Relaxed structures: Pm-3m BaZrO3(100) on P-4m2 InGaP2(100) [zincblende (110)]

4 cells of BaZrO3(100) on 3 of InGaP2(100), with [011] along [001]; the film is strained by +0.8% and −3.8% in the plane and +1.0% along its normal. The learned potential PET-MAD placed the film on the substrate, for up to three pairs of terminations. DFT then relaxed up to 6 Å on each side of the interface, with the rest of the substrate held and the rest of the film rigid, and the same atoms of each slab alone.

The interface (20 Ba, 18 Ga, 18 In, 60 O, 36 P and 20 Zr atoms), relaxed in r2SCAN+rVV10:
172
Lattice="0 5.7092 0 -11.954 0 0 0 0 57.6" pbc="T T F"
P -7.974 1.449 6.933
P -3.989 1.449 6.933
P -0.005 1.449 6.933
Ga -9.965 2.497 7.627
Ga -5.981 2.497 7.627
Ga -1.996 2.497 7.627
In -11.952 0.016 9.07
In -7.968 0.016 9.07
In -3.983 0.016 9.07
P -9.962 4.179 9.245
P -5.977 4.179 9.245
P -1.992 4.179 9.245
P -11.952 1.523 11.154
P -7.968 1.523 11.154
P -3.983 1.523 11.154
Ga -9.959 2.837 11.218
Ga -5.975 2.837 11.218
Ga -1.99 2.837 11.218
In -7.969 0 13.177
In -3.985 0 13.177
In 0 0 13.177
P -9.962 4.161 13.177
P -5.977 4.161 13.177
P -1.992 4.161 13.177
P -7.969 1.548 15.169
P -3.985 1.548 15.169
P 0 1.548 15.169
Ga -9.962 2.855 15.169
Ga -5.977 2.855 15.169
Ga -1.992 2.855 15.169
In -7.969 0 17.161
In -3.985 0 17.161
In 0 0 17.161
P -9.962 4.161 17.161
P -5.977 4.161 17.161
P -1.992 4.161 17.161
P -7.969 1.548 19.154
P -3.985 1.548 19.154
P 0 1.548 19.154
Ga -9.962 2.855 19.154
Ga -5.977 2.855 19.154
Ga -1.992 2.855 19.154
In -7.969 0 21.146
In -3.985 0 21.146
In 0 0 21.146
P -9.962 4.161 21.146
P -5.977 4.161 21.146
P -1.992 4.161 21.146
P -7.969 1.548 23.138
P -3.985 1.548 23.138
P 0 1.548 23.138
Ga -9.962 2.855 23.138
Ga -5.977 2.855 23.138
Ga -1.992 2.855 23.138
P -9.965 4.165 25.11
P -5.969 4.162 25.114
P -1.993 4.154 25.111
In -7.966 5.704 25.1
In -3.975 0.015 25.168
In -0.009 0.011 25.164
P -7.967 1.583 27.105
Ga -10.007 2.879 27.103
Ga -5.928 2.881 27.112
Ga -1.988 2.861 27.103
P -3.979 1.549 27.197
P 0.001 1.547 27.188
In -7.97 5.329 28.605
P -1.982 4.124 29.035
In -11.922 5.617 29.128
In -3.995 5.614 29.138
P -10.001 3.97 29.188
P -5.93 3.981 29.197
O -3.569 0.666 31.159
O -0.364 0.668 31.155
Zr -1.962 4.896 31.639
O -9.421 0.704 31.703
O -6.459 0.71 31.718
Zr -10.847 2.182 31.709
Zr -5.029 2.183 31.718
Zr -7.936 4.975 31.824
O -3.468 3.562 31.957
O -0.456 3.563 31.952
O -9.408 3.542 32.142
O -6.464 3.547 32.156
O -11.04 1.943 33.739
O -4.831 1.942 33.744
O -1.961 5.23 33.693
Ba -7.939 2.119 33.805
Ba -1.961 2.183 33.76
Ba -10.931 4.984 33.762
Ba -4.944 4.986 33.767
O -7.943 5.153 33.828
O -9.452 3.569 35.837
O -6.438 3.554 35.837
O -3.449 3.574 35.815
O -0.488 3.556 35.813
Zr -10.935 2.122 35.883
Zr -4.939 2.122 35.884
Zr -7.938 4.997 35.906
Zr -1.96 5.017 35.881
O -9.432 0.719 35.962
O -6.425 0.701 35.959
O -3.439 0.719 35.98
O -0.461 0.699 35.979
O -10.926 2.138 37.994
Ba -7.937 2.138 37.994
O -4.949 2.138 37.994
Ba -1.96 2.138 37.994
Ba -10.926 4.993 37.994
O -7.937 4.993 37.994
Ba -4.949 4.993 37.994
O -1.96 4.993 37.994
O -9.431 0.711 40.112
O -6.443 0.711 40.112
O -3.454 0.711 40.112
O -0.466 0.711 40.112
Zr -10.926 2.138 40.112
Zr -4.949 2.138 40.112
O -9.431 3.565 40.112
O -6.443 3.565 40.112
O -3.454 3.565 40.112
O -0.466 3.565 40.112
Zr -7.937 4.993 40.112
Zr -1.96 4.993 40.112
O -10.926 2.138 42.231
Ba -7.937 2.138 42.231
O -4.949 2.138 42.231
Ba -1.96 2.138 42.231
Ba -10.926 4.993 42.231
O -7.937 4.993 42.231
Ba -4.949 4.993 42.231
O -1.96 4.993 42.231
O -9.431 0.711 44.349
O -6.443 0.711 44.349
O -3.454 0.711 44.349
O -0.466 0.711 44.349
Zr -10.926 2.138 44.349
Zr -4.949 2.138 44.349
O -9.431 3.565 44.349
O -6.443 3.565 44.349
O -3.454 3.565 44.349
O -0.466 3.565 44.349
Zr -7.937 4.993 44.349
Zr -1.96 4.993 44.349
Ba -7.935 2.139 46.436
Ba -1.958 2.139 46.436
Ba -10.924 4.994 46.436
Ba -4.947 4.994 46.436
O -10.924 2.137 46.454
O -4.947 2.137 46.454
O -7.936 4.992 46.454
O -1.959 4.992 46.454
O -9.436 0.705 48.595
O -6.443 0.708 48.597
O -3.459 0.705 48.595
O -0.466 0.708 48.597
Zr -10.924 2.137 48.618
Zr -4.947 2.137 48.618
O -9.431 3.562 48.597
O -6.448 3.56 48.595
O -3.455 3.562 48.597
O -0.471 3.56 48.595
Zr -7.936 4.992 48.618
Zr -1.959 4.992 48.618
Ba -7.928 2.142 50.556
Ba -1.951 2.142 50.556
Ba -10.917 4.996 50.556
Ba -4.94 4.996 50.556
O -10.93 2.132 50.678
O -4.953 2.132 50.678
O -7.941 4.986 50.678
O -1.964 4.986 50.678

The strained slab of Pm-3m BaZrO3(100) alone (20 Ba, 60 O and 20 Zr atoms), relaxed in r2SCAN+rVV10:
100
Lattice="0 5.7092 0 -11.954 0 0 0 0 32" pbc="T T F"
O -9.444 0.685 6.528
O -6.455 0.718 6.525
O -3.469 0.685 6.526
O -0.478 0.718 6.52
O -9.409 3.537 6.518
O -3.432 3.538 6.518
O -6.423 3.573 6.521
O -0.446 3.574 6.529
Zr -10.925 2.132 6.562
Zr -4.947 2.132 6.56
Zr -7.936 4.985 6.561
Zr -1.96 4.987 6.561
Ba -7.934 2.131 8.493
Ba -1.96 2.134 8.494
Ba -10.922 4.988 8.492
Ba -4.946 4.988 8.494
O -10.921 2.129 8.567
O -4.943 2.135 8.567
O -7.934 4.981 8.566
O -1.958 4.984 8.567
O -6.305 0.564 10.687
O -0.327 0.564 10.69
O -9.294 0.841 10.693
O -3.322 0.836 10.692
Zr -10.926 2.131 10.701
Zr -4.949 2.132 10.701
O -6.576 3.421 10.693
O -0.601 3.419 10.692
O -9.564 3.695 10.691
O -3.583 3.69 10.691
Zr -7.937 4.987 10.702
Zr -1.96 4.986 10.702
O -10.924 2.132 12.798
Ba -7.935 2.132 12.798
O -4.947 2.132 12.798
Ba -1.958 2.132 12.798
Ba -10.924 4.986 12.798
O -7.935 4.986 12.798
Ba -4.947 4.986 12.798
O -1.958 4.986 12.798
O -9.43 0.705 14.917
O -6.441 0.705 14.917
O -3.453 0.705 14.917
O -0.464 0.705 14.917
Zr -10.924 2.132 14.917
Zr -4.947 2.132 14.917
O -9.43 3.559 14.917
O -6.441 3.559 14.917
O -3.453 3.559 14.917
O -0.464 3.559 14.917
Zr -7.935 4.986 14.917
Zr -1.958 4.986 14.917
O -10.924 2.132 17.035
Ba -7.935 2.132 17.035
O -4.947 2.132 17.035
Ba -1.958 2.132 17.035
Ba -10.924 4.986 17.035
O -7.935 4.986 17.035
Ba -4.947 4.986 17.035
O -1.958 4.986 17.035
O -9.43 0.705 19.154
O -6.441 0.705 19.154
O -3.453 0.705 19.154
O -0.464 0.705 19.154
Zr -10.924 2.132 19.154
Zr -4.947 2.132 19.154
O -9.43 3.559 19.154
O -6.441 3.559 19.154
O -3.453 3.559 19.154
O -0.464 3.559 19.154
Zr -7.935 4.986 19.154
Zr -1.958 4.986 19.154
Ba -7.934 2.133 21.241
Ba -1.957 2.133 21.241
Ba -10.922 4.987 21.241
Ba -4.945 4.987 21.241
O -10.922 2.131 21.259
O -4.945 2.131 21.259
O -7.934 4.986 21.259
O -1.957 4.986 21.259
O -9.434 0.699 23.399
O -6.441 0.701 23.401
O -3.457 0.699 23.399
O -0.464 0.701 23.401
Zr -10.922 2.131 23.423
Zr -4.946 2.131 23.423
O -9.43 3.556 23.401
O -6.446 3.554 23.399
O -3.453 3.556 23.401
O -0.469 3.554 23.399
Zr -7.934 4.986 23.423
Zr -1.957 4.986 23.423
Ba -7.926 2.135 25.36
Ba -1.95 2.135 25.36
Ba -10.915 4.99 25.36
Ba -4.938 4.99 25.36
O -10.928 2.125 25.483
O -4.951 2.125 25.483
O -7.94 4.98 25.483
O -1.962 4.98 25.483

The interface (20 Ba, 18 Ga, 18 In, 60 O, 36 P and 20 Zr atoms), relaxed in r2SCAN+rVV10:
172
Lattice="0 5.7092 0 -11.954 0 0 0 0 57.6" pbc="T T F"
P -9.967 3.951 6.923
P -5.983 3.951 6.923
P -1.998 3.951 6.923
In -7.976 5.305 7.49
In -3.991 5.305 7.49
In -0.006 5.305 7.49
Ga -9.96 2.845 9.033
Ga -5.975 2.845 9.033
Ga -1.99 2.845 9.033
P -7.969 1.534 9.063
P -3.984 1.534 9.063
P 0.001 1.534 9.063
P -9.962 4.134 11.063
P -5.978 4.134 11.063
P -1.993 4.134 11.063
In -7.968 5.697 11.095
In -3.984 5.697 11.095
In 0.001 5.697 11.095
P -7.969 1.548 13.064
P -3.985 1.548 13.064
P 0 1.548 13.064
Ga -9.962 2.855 13.064
Ga -5.977 2.855 13.064
Ga -1.992 2.855 13.064
In -7.969 0 15.056
In -3.985 0 15.056
In 0 0 15.056
P -9.962 4.161 15.056
P -5.977 4.161 15.056
P -1.992 4.161 15.056
P -7.969 1.548 17.049
P -3.985 1.548 17.049
P 0 1.548 17.049
Ga -9.962 2.855 17.049
Ga -5.977 2.855 17.049
Ga -1.992 2.855 17.049
In -7.969 0 19.041
In -3.985 0 19.041
In 0 0 19.041
P -9.962 4.161 19.041
P -5.977 4.161 19.041
P -1.992 4.161 19.041
P -7.969 1.548 21.033
P -3.985 1.548 21.033
P 0 1.548 21.033
Ga -9.962 2.855 21.033
Ga -5.977 2.855 21.033
Ga -1.992 2.855 21.033
In -7.969 0 23.026
In -3.985 0 23.026
In 0 0 23.026
P -9.962 4.161 23.026
P -5.977 4.161 23.026
P -1.992 4.161 23.026
P -7.949 1.534 25.047
P -3.985 1.533 25.039
P -0.006 1.541 25.024
Ga -9.948 2.829 24.98
Ga -2.002 2.839 24.974
Ga -5.965 2.873 25.054
P -9.952 4.213 26.922
P -2.016 4.157 26.96
In -0.015 5.698 27.036
In -4.013 0.049 27.108
P -5.936 4.145 27.096
In -7.9 5.691 27.075
Ga -1.989 2.426 28.514
Ga -9.963 2.556 28.542
P -7.978 1.512 29.06
P -11.902 1.393 29.167
P -3.988 1.441 29.24
Ga -5.973 2.864 29.156
O -6.235 3.718 30.811
O -9.372 3.831 31.61
Zr -8.006 2.292 31.683
O -0.447 3.746 31.684
Zr -4.881 5.242 31.714
Zr -1.961 2.329 31.838
O -3.444 3.752 31.789
Zr -10.979 5.203 31.77
O -6.421 0.908 31.897
O -9.461 0.971 31.973
O -0.493 0.886 32.112
O -3.431 0.868 32.154
O -7.811 2.54 33.738
O -5.138 4.977 33.735
Ba -10.94 2.342 33.782
Ba -4.955 2.307 33.789
O -1.918 2.484 33.841
O -10.89 5.055 33.791
Ba -7.977 5.24 33.769
Ba -1.953 5.18 33.817
O -3.51 0.944 35.827
O -9.466 0.966 35.828
O -6.498 0.856 35.876
O -0.503 0.864 35.899
Zr -1.96 2.343 35.93
Zr -7.927 2.36 35.905
Zr -10.922 5.184 35.921
Zr -4.967 5.17 35.903
O -6.386 3.703 36.028
O -0.41 3.716 35.989
O -9.368 3.823 35.964
O -3.417 3.81 35.964
Ba -10.923 2.337 38.018
O -7.935 2.337 38.018
Ba -4.946 2.337 38.018
O -1.958 2.337 38.018
O -10.923 5.192 38.018
Ba -7.935 5.192 38.018
O -4.946 5.192 38.018
Ba -1.958 5.192 38.018
O -9.429 0.91 40.137
O -6.44 0.91 40.137
O -3.452 0.91 40.137
O -0.463 0.91 40.137
Zr -7.935 2.337 40.137
Zr -1.958 2.337 40.137
O -9.429 3.765 40.137
O -6.44 3.765 40.137
O -3.452 3.765 40.137
O -0.463 3.765 40.137
Zr -10.923 5.192 40.137
Zr -4.946 5.192 40.137
Ba -10.923 2.337 42.255
O -7.935 2.337 42.255
Ba -4.946 2.337 42.255
O -1.958 2.337 42.255
O -10.923 5.192 42.255
Ba -7.935 5.192 42.255
O -4.946 5.192 42.255
Ba -1.958 5.192 42.255
O -9.429 0.91 44.374
O -6.44 0.91 44.374
O -3.452 0.91 44.374
O -0.463 0.91 44.374
Zr -7.935 2.337 44.374
Zr -1.958 2.337 44.374
O -9.429 3.765 44.374
O -6.44 3.765 44.374
O -3.452 3.765 44.374
O -0.463 3.765 44.374
Zr -10.923 5.192 44.374
Zr -4.946 5.192 44.374
Ba -10.921 2.338 46.461
O -7.933 2.337 46.479
Ba -4.944 2.338 46.461
O -1.956 2.337 46.479
O -10.922 5.191 46.479
Ba -7.933 5.193 46.461
O -4.945 5.191 46.479
Ba -1.956 5.193 46.461
O -9.429 0.907 48.621
O -6.445 0.904 48.619
O -3.452 0.907 48.621
O -0.468 0.904 48.619
Zr -7.933 2.337 48.643
Zr -1.956 2.337 48.643
O -9.434 3.759 48.619
O -6.441 3.761 48.621
O -3.457 3.759 48.619
O -0.464 3.761 48.621
Zr -10.922 5.191 48.643
Zr -4.945 5.191 48.643
Ba -10.914 2.341 50.58
Ba -4.937 2.341 50.58
Ba -7.926 5.196 50.58
Ba -1.949 5.196 50.58
O -7.939 2.331 50.703
O -1.962 2.331 50.703
O -10.928 5.186 50.703
O -4.95 5.186 50.703

The interface (20 Ba, 18 Ga, 18 In, 60 O, 36 P and 20 Zr atoms), relaxed in r2SCAN+rVV10:
172
Lattice="0 5.7092 0 -11.954 0 0 0 0 57.6" pbc="T T F"
P -7.974 1.449 6.775
P -3.989 1.449 6.775
P -0.005 1.449 6.775
Ga -9.965 2.497 7.469
Ga -5.981 2.497 7.469
Ga -1.996 2.497 7.469
In -11.952 0.016 8.912
In -7.968 0.016 8.912
In -3.983 0.016 8.912
P -9.962 4.179 9.086
P -5.977 4.179 9.086
P -1.992 4.179 9.086
P -11.952 1.523 10.995
P -7.968 1.523 10.995
P -3.983 1.523 10.995
Ga -9.959 2.837 11.06
Ga -5.975 2.837 11.06
Ga -1.99 2.837 11.06
In -7.969 0 13.018
In -3.985 0 13.018
In 0 0 13.018
P -9.962 4.161 13.018
P -5.977 4.161 13.018
P -1.992 4.161 13.018
P -7.969 1.548 15.011
P -3.985 1.548 15.011
P 0 1.548 15.011
Ga -9.962 2.855 15.011
Ga -5.977 2.855 15.011
Ga -1.992 2.855 15.011
In -7.969 0 17.003
In -3.985 0 17.003
In 0 0 17.003
P -9.962 4.161 17.003
P -5.977 4.161 17.003
P -1.992 4.161 17.003
P -7.969 1.548 18.995
P -3.985 1.548 18.995
P 0 1.548 18.995
Ga -9.962 2.855 18.995
Ga -5.977 2.855 18.995
Ga -1.992 2.855 18.995
In -7.969 0 20.988
In -3.985 0 20.988
In 0 0 20.988
P -9.962 4.161 20.988
P -5.977 4.161 20.988
P -1.992 4.161 20.988
P -7.969 1.548 22.98
P -3.985 1.548 22.98
P 0 1.548 22.98
Ga -9.962 2.855 22.98
Ga -5.977 2.855 22.98
Ga -1.992 2.855 22.98
P -9.966 4.164 24.934
In -7.939 5.68 24.931
In -0.035 5.686 24.941
P -5.937 4.141 24.975
P -2.033 4.139 24.979
In -3.984 0.054 25.067
P -7.931 1.595 26.904
P -0.043 1.588 26.925
Ga -9.966 2.826 26.896
Ga -5.886 2.876 27.008
Ga -2.086 2.878 27.016
P -3.987 1.462 27.211
In -7.96 5.346 28.387
In -0.014 5.34 28.424
P -9.956 4 28.928
P -6.015 3.989 29.067
P -1.975 3.982 29.08
In -3.997 5.494 29.297
O -4.027 0.029 31.427
Ba -4.203 2.641 31.835
Ba -10.089 2.582 31.94
O -7.18 2.408 31.957
O -0.857 2.403 31.969
Ba -7.202 5.457 31.971
Ba -1.065 5.455 31.98
O -10.049 5.581 31.977
O -2.767 3.882 33.749
O -5.7 4.2 33.79
O -5.357 1.341 33.936
Zr -7.082 2.58 33.947
Zr -1.084 2.587 33.939
O -2.432 0.982 33.976
O -8.705 3.867 34.005
O -11.724 4.198 34.025
Zr -10.066 5.463 34
Zr -4.076 5.467 34.015
O -8.377 0.982 34.142
O -11.387 1.331 34.18
Ba -10.039 2.594 36.145
O -6.979 2.619 36.126
Ba -4.059 2.586 36.135
O -1.176 2.626 36.129
O -4.081 5.399 36.051
Ba -1.022 5.46 36.147
O -10.04 5.403 36.161
Ba -7.104 5.432 36.152
O -11.538 1.161 38.236
O -8.55 1.161 38.236
O -5.561 1.161 38.236
O -2.573 1.161 38.236
Zr -7.055 2.588 38.236
Zr -1.078 2.588 38.236
O -11.538 4.015 38.236
O -8.55 4.015 38.236
O -5.561 4.015 38.236
O -2.573 4.015 38.236
Zr -10.044 5.442 38.236
Zr -4.067 5.442 38.236
Ba -10.044 2.588 40.354
O -7.055 2.588 40.354
Ba -4.067 2.588 40.354
O -1.078 2.588 40.354
O -10.044 5.442 40.354
Ba -7.055 5.442 40.354
O -4.067 5.442 40.354
Ba -1.078 5.442 40.354
O -11.538 1.161 42.472
O -8.55 1.161 42.472
O -5.561 1.161 42.472
O -2.573 1.161 42.472
Zr -7.055 2.588 42.472
Zr -1.078 2.588 42.472
O -11.538 4.015 42.472
O -8.55 4.015 42.472
O -5.561 4.015 42.472
O -2.573 4.015 42.472
Zr -10.044 5.442 42.472
Zr -4.067 5.442 42.472
Ba -10.044 2.588 44.591
O -7.055 2.588 44.591
Ba -4.067 2.588 44.591
O -1.078 2.588 44.591
O -10.044 5.442 44.591
Ba -7.055 5.442 44.591
O -4.067 5.442 44.591
Ba -1.078 5.442 44.591
O -11.538 1.16 46.692
O -8.547 1.158 46.696
O -5.561 1.16 46.692
O -2.571 1.158 46.696
Zr -7.058 2.587 46.686
Zr -1.081 2.587 46.686
O -11.536 4.013 46.696
O -8.549 4.015 46.692
O -5.559 4.013 46.696
O -2.572 4.015 46.692
Zr -10.046 5.442 46.686
Zr -4.069 5.442 46.686
O -7.052 2.586 48.82
O -1.075 2.586 48.82
O -10.041 5.441 48.82
O -4.064 5.441 48.82
Ba -10.046 2.588 48.883
Ba -4.069 2.588 48.883
Ba -7.057 5.443 48.883
Ba -1.08 5.443 48.883
Zr -7.058 2.586 50.823
Zr -1.081 2.586 50.823
Zr -10.046 5.44 50.823
Zr -4.069 5.44 50.823
O -11.535 1.159 50.854
O -8.545 1.157 50.864
O -5.558 1.159 50.854
O -2.568 1.157 50.864
O -11.533 4.011 50.864
O -8.546 4.014 50.854
O -5.556 4.011 50.864
O -2.569 4.014 50.854

The strained slab of Pm-3m BaZrO3(100) alone (20 Ba, 60 O and 20 Zr atoms), relaxed in r2SCAN+rVV10:
100
Lattice="0 5.7092 0 -11.954 0 0 0 0 32" pbc="T T F"
O -7.136 2.565 6.521
O -1.157 2.565 6.521
O -9.966 5.416 6.521
O -3.988 5.415 6.521
Ba -10.002 2.578 6.591
Ba -4.023 2.576 6.592
Ba -7.089 5.433 6.591
Ba -1.111 5.432 6.592
O -8.322 0.91 8.628
O -2.346 0.911 8.627
O -11.312 1.37 8.57
O -5.336 1.369 8.569
Zr -7.054 2.57 8.577
Zr -1.076 2.57 8.578
O -8.775 3.765 8.63
O -2.797 3.766 8.63
O -11.762 4.225 8.573
O -5.786 4.225 8.572
Zr -10.042 5.424 8.578
Zr -4.066 5.424 8.577
O -7.038 2.568 10.734
O -1.061 2.568 10.734
O -10.06 5.424 10.734
O -4.083 5.424 10.734
Ba -10.044 2.564 10.777
Ba -4.067 2.563 10.776
Ba -7.054 5.418 10.777
Ba -1.077 5.418 10.776
O -11.538 1.138 12.854
O -8.549 1.138 12.854
O -5.561 1.138 12.854
O -2.572 1.138 12.854
Zr -7.055 2.566 12.854
Zr -1.078 2.566 12.854
O -11.538 3.993 12.854
O -8.549 3.993 12.854
O -5.561 3.993 12.854
O -2.572 3.993 12.854
Zr -10.044 5.42 12.854
Zr -4.067 5.42 12.854
Ba -10.044 2.566 14.972
O -7.055 2.566 14.972
Ba -4.067 2.566 14.972
O -1.078 2.566 14.972
O -10.044 5.42 14.972
Ba -7.055 5.42 14.972
O -4.067 5.42 14.972
Ba -1.078 5.42 14.972
O -11.538 1.138 17.09
O -8.549 1.138 17.09
O -5.561 1.138 17.09
O -2.572 1.138 17.09
Zr -7.055 2.566 17.09
Zr -1.078 2.566 17.09
O -11.538 3.993 17.09
O -8.549 3.993 17.09
O -5.561 3.993 17.09
O -2.572 3.993 17.09
Zr -10.044 5.42 17.09
Zr -4.067 5.42 17.09
Ba -10.044 2.566 19.209
O -7.055 2.566 19.209
Ba -4.067 2.566 19.209
O -1.078 2.566 19.209
O -10.044 5.42 19.209
Ba -7.055 5.42 19.209
O -4.067 5.42 19.209
Ba -1.078 5.42 19.209
O -11.538 1.138 21.31
O -8.547 1.136 21.314
O -5.561 1.138 21.31
O -2.57 1.136 21.314
Zr -7.058 2.565 21.305
Zr -1.081 2.565 21.305
O -11.536 3.991 21.314
O -8.549 3.993 21.31
O -5.559 3.991 21.314
O -2.572 3.993 21.31
Zr -10.046 5.419 21.305
Zr -4.069 5.419 21.305
O -7.052 2.564 23.438
O -1.075 2.564 23.438
O -10.041 5.418 23.438
O -4.064 5.418 23.438
Ba -10.045 2.566 23.501
Ba -4.068 2.566 23.501
Ba -7.057 5.421 23.501
Ba -1.08 5.421 23.501
Zr -7.058 2.563 25.441
Zr -1.081 2.563 25.441
Zr -10.046 5.418 25.441
Zr -4.069 5.418 25.441
O -11.535 1.137 25.472
O -8.545 1.134 25.482
O -5.558 1.137 25.472
O -2.568 1.134 25.482
O -11.533 3.989 25.482
O -8.546 3.992 25.472
O -5.556 3.989 25.482
O -2.569 3.992 25.472
